Relaxed structures: MnCu3Te4

One point defect at a time was put into MnCu3Te4: Cu-on-Mn antisite; Cu vacancy. The perfect cell has 32 atoms. Its lattice was held, and the atoms relaxed.

MnCu3Te4 (P-43m), spin-polarized, relaxed in PBEsol:
{"group": "P-43m", "cell": {"a": 5.738}, "sites": [["Cu", "3c", 0, 0.5, 0.5], ["Mn", "1b", 0.5, 0.5, 0.5], ["Te", "4e", 0.239, 0.239, 0.239]]}

A neutral Cu-on-Mn antisite in MnCu3Te4 (P-43m), 32-atom cell, spin-polarized, relaxed in PBEsol:
{"group": "I-43m", "cell": {"a": 11.476}, "sites": [["Cu", "2a", 0, 0, 0], ["Cu", "12d", 0, 0.25, 0.5], ["Cu", "12e", 0, 0, 0.2464], ["Mn", "6b", 0, 0, 0.5], ["Te", "8c", 0.134, 0.134, 0.866], ["Te", "24g", 0.1304, 0.1304, 0.3683]]}

A neutral Cu-on-Mn antisite in MnCu3Te4 (P-43m), 32-atom cell, spin-polarized, relaxed in r2SCAN:
{"group": "I-43m", "cell": {"a": 11.667}, "sites": [["Cu", "2a", 0, 0, 0], ["Cu", "12d", 0, 0.25, 0.5], ["Cu", "12e", 0, 0, 0.2489], ["Mn", "6b", 0, 0, 0.5], ["Te", "8c", 0.1297, 0.1297, 0.8703], ["Te", "24g", 0.1312, 0.1312, 0.3684]]}

A neutral Cu vacancy in MnCu3Te4 (P-43m), 32-atom cell, spin-polarized, relaxed in PBEsol:
{"group": "I-42m", "cell": {"a": 11.476, "c": 11.476}, "sites": [["Cu", "2a", 0, 0, 0], ["Cu", "4c", 0, 0.5, 0], ["Cu", "16j", 0.0024, 0.2463, 0.7477], ["Mn", "4d", 0, 0.5, 0.25], ["Mn", "4e", 0, 0, 0.2409], ["Te", "8i", 0.1121, 0.1121, 0.6118], ["Te", "8i", 0.1308, 0.1308, 0.1194], ["Te", "16j", 0.1301, 0.3697, 0.3783]]}

A neutral Cu vacancy in MnCu3Te4 (P-43m), 32-atom cell, spin-polarized, relaxed in r2SCAN (doubtful):
{"group": "I-42m", "cell": {"a": 11.667, "c": 11.667}, "sites": [["Cu", "2a", 0, 0, 0], ["Cu", "4c", 0, 0.5, 0], ["Cu", "16j", 0.0016, 0.2489, 0.7499], ["Mn", "4d", 0, 0.5, 0.25], ["Mn", "4e", 0, 0, 0.2449], ["Te", "8i", 0.1237, 0.1237, 0.618], ["Te", "8i", 0.1322, 0.1322, 0.1179], ["Te", "16j", 0.1309, 0.3679, 0.3809]]}
